Relaxed structures from a DFT study of pyridine adsorbed on bare Ru(0001)

They can include metastable forms and reference structures, such as a clean host or a free molecule. Learned potentials proposed many of the starting structures, and made any amorphous part.

A slab (C5H5NRu64), relaxed in r2SCAN+rVV10 with the first 32 atoms held:
75
Lattice="10.788 0 0 -5.394 9.3427 0 0 0 27" pbc="T T F"
Ru 0 1.557 5
Ru 2.697 1.557 5
Ru 5.394 1.557 5
Ru 8.091 1.557 5
Ru -1.349 3.893 5
Ru 1.349 3.893 5
Ru 4.045 3.893 5
Ru 6.743 3.893 5
Ru -2.697 6.229 5
Ru 0 6.229 5
Ru 2.697 6.229 5
Ru 5.394 6.229 5
Ru -4.045 8.564 5
Ru -1.349 8.564 5
Ru 1.349 8.564 5
Ru 4.045 8.564 5
Ru 1.349 0.779 7.126
Ru 4.045 0.779 7.126
Ru 6.743 0.779 7.126
Ru 9.44 0.779 7.126
Ru 0 3.114 7.126
Ru 2.697 3.114 7.126
Ru 5.394 3.114 7.126
Ru 8.091 3.114 7.126
Ru -1.349 5.45 7.126
Ru 1.349 5.45 7.126
Ru 4.045 5.45 7.126
Ru 6.743 5.45 7.126
Ru -2.697 7.786 7.126
Ru 0 7.786 7.126
Ru 2.697 7.786 7.126
Ru 5.394 7.786 7.126
Ru 2.699 1.551 9.247
Ru 8.083 1.553 9.236
Ru -1.341 3.884 9.238
Ru -2.695 6.227 9.239
Ru 0.009 6.225 9.239
Ru 2.704 6.228 9.243
Ru 5.393 6.21 9.235
Ru 1.361 8.557 9.244
Ru 4.047 8.557 9.22
Ru 5.392 1.55 9.262
Ru 0.019 1.551 9.251
Ru 1.35 3.885 9.255
Ru 4.046 3.877 9.262
Ru 6.752 3.889 9.251
Ru -4.036 8.569 9.251
Ru -1.347 8.556 9.257
Ru 4.034 0.762 11.293
Ru 6.713 0.799 11.293
Ru 9.406 0.826 11.323
Ru 2.687 3.105 11.297
Ru 5.408 3.116 11.298
Ru 8.076 3.148 11.281
Ru 0.011 3.163 11.287
Ru 1.338 5.441 11.292
Ru 4.049 5.401 11.29
Ru 6.765 5.412 11.281
Ru -1.344 5.45 11.294
Ru 5.418 7.72 11.32
Ru -2.651 7.765 11.288
Ru -0.01 7.774 11.291
Ru 2.701 7.783 11.346
Ru 1.363 0.78 11.409
N 0.302 0.183 13.222
C 9.884 0.863 13.417
C 5.677 8.137 13.408
C 8.635 0.182 13.475
C 4.458 7.403 13.473
C 3.177 8.076 13.465
H 7.772 0.74 13.829
H -0.807 1.886 13.767
H 4.505 6.376 13.827
H -4.181 7.709 13.768
H 2.352 7.603 13.988

A slab (C5H5NRu64), relaxed in rev-vdW-DF2 with the first 32 atoms held:
75
Lattice="10.8452 0 0 -5.4226 9.3922 0 0 0 27.1431" pbc="T T F"
Ru 0 1.565 5.026
Ru 2.711 1.565 5.026
Ru 5.423 1.565 5.026
Ru 8.134 1.565 5.026
Ru -1.356 3.914 5.026
Ru 1.356 3.914 5.026
Ru 4.066 3.914 5.026
Ru 6.779 3.914 5.026
Ru -2.711 6.262 5.026
Ru 0 6.262 5.026
Ru 2.711 6.262 5.026
Ru 5.423 6.262 5.026
Ru -4.066 8.609 5.026
Ru -1.356 8.609 5.026
Ru 1.356 8.609 5.026
Ru 4.066 8.609 5.026
Ru 1.356 0.783 7.164
Ru 4.066 0.783 7.164
Ru 6.779 0.783 7.164
Ru 9.49 0.783 7.164
Ru 0 3.131 7.164
Ru 2.711 3.131 7.164
Ru 5.423 3.131 7.164
Ru 8.134 3.131 7.164
Ru -1.356 5.479 7.164
Ru 1.356 5.479 7.164
Ru 4.066 5.479 7.164
Ru 6.779 5.479 7.164
Ru -2.711 7.827 7.164
Ru 0 7.827 7.164
Ru 2.711 7.827 7.164
Ru 5.423 7.827 7.164
Ru 0.007 1.556 9.303
Ru 2.714 1.565 9.287
Ru 5.425 1.561 9.278
Ru 8.136 1.565 9.293
Ru -1.349 3.909 9.303
Ru 1.362 3.909 9.307
Ru 4.074 3.905 9.299
Ru 6.788 3.904 9.293
Ru -2.71 6.26 9.301
Ru 0.007 6.254 9.307
Ru 2.721 6.258 9.303
Ru 5.43 6.253 9.284
Ru -4.058 8.607 9.285
Ru -1.347 8.598 9.287
Ru 1.359 8.606 9.297
Ru 4.07 8.606 9.286
Ru 1.326 0.77 11.347
Ru 9.52 0.767 11.346
Ru 4.066 5.516 11.348
Ru 6.787 5.513 11.347
Ru -2.732 7.803 11.347
Ru 2.743 7.803 11.348
Ru 4.035 0.756 11.375
Ru 6.815 0.758 11.406
Ru -0.001 3.118 11.354
Ru 2.685 3.148 11.367
Ru 5.433 3.174 11.425
Ru 8.172 3.151 11.373
Ru -1.36 5.478 11.355
Ru 1.37 5.48 11.357
Ru 0.005 7.78 11.361
Ru 5.425 7.825 11.354
C 5.479 0.264 13.449
N 4.251 0.908 13.442
C 4.255 2.296 13.435
C 6.707 2.395 13.494
C 6.733 0.951 13.561
C 5.447 3.083 13.584
H 3.28 2.752 13.681
H 0.006 8.587 13.71
H 7.617 2.942 13.783
H 7.591 0.444 14.006
H 5.389 4.084 14.015

A slab (C5H5NRu64), relaxed in vdW-DF2 with the first 32 atoms held:
75
Lattice="11.1785 0 0 -5.5893 9.6809 0 0 0 27.9774" pbc="T T F"
Ru 0 1.613 5.181
Ru 2.795 1.613 5.181
Ru 5.589 1.613 5.181
Ru 8.384 1.613 5.181
Ru -1.398 4.034 5.181
Ru 1.398 4.034 5.181
Ru 4.191 4.034 5.181
Ru 6.987 4.034 5.181
Ru -2.795 6.455 5.181
Ru 0 6.455 5.181
Ru 2.795 6.455 5.181
Ru 5.589 6.455 5.181
Ru -4.191 8.874 5.181
Ru -1.398 8.874 5.181
Ru 1.398 8.874 5.181
Ru 4.191 8.874 5.181
Ru 1.398 0.807 7.384
Ru 4.191 0.807 7.384
Ru 6.987 0.807 7.384
Ru 9.782 0.807 7.384
Ru 0 3.227 7.384
Ru 2.795 3.227 7.384
Ru 5.589 3.227 7.384
Ru 8.384 3.227 7.384
Ru -1.398 5.647 7.384
Ru 1.398 5.647 7.384
Ru 4.191 5.647 7.384
Ru 6.987 5.647 7.384
Ru -2.795 8.068 7.384
Ru 0 8.068 7.384
Ru 2.795 8.068 7.384
Ru 5.589 8.068 7.384
Ru 0.007 1.604 9.584
Ru 2.801 1.609 9.577
Ru 5.591 1.608 9.583
Ru 8.381 1.611 9.582
Ru -1.393 4.028 9.584
Ru 1.401 4.03 9.585
Ru 4.204 4.024 9.591
Ru 6.991 4.022 9.582
Ru 0.006 6.446 9.585
Ru 5.595 6.447 9.567
Ru -2.794 6.453 9.583
Ru 2.803 6.45 9.583
Ru -4.185 8.871 9.568
Ru -1.391 8.87 9.576
Ru 1.4 8.879 9.591
Ru 4.196 8.87 9.569
Ru 1.37 0.797 11.692
Ru 4.145 0.774 11.746
Ru 9.814 0.789 11.689
Ru 0 3.212 11.697
Ru 2.751 3.255 11.69
Ru 8.436 3.253 11.701
Ru -1.403 5.646 11.697
Ru 1.411 5.649 11.699
Ru 4.191 5.684 11.692
Ru 6.994 5.677 11.691
Ru -2.815 8.043 11.692
Ru 0.003 8.003 11.69
Ru 2.828 8.042 11.692
Ru 5.591 8.065 11.701
Ru 7.037 0.776 11.783
Ru 5.593 3.276 11.787
N 4.487 0.988 13.928
C 5.689 0.313 14.01
C 4.53 2.369 14.009
C 6.95 0.963 14.134
C 6.973 2.391 14.147
C 5.738 3.11 14.139
H 3.572 2.851 14.18
H 0.019 8.924 14.177
H 7.894 2.91 14.384
H 7.816 0.402 14.457
H 5.707 4.141 14.463
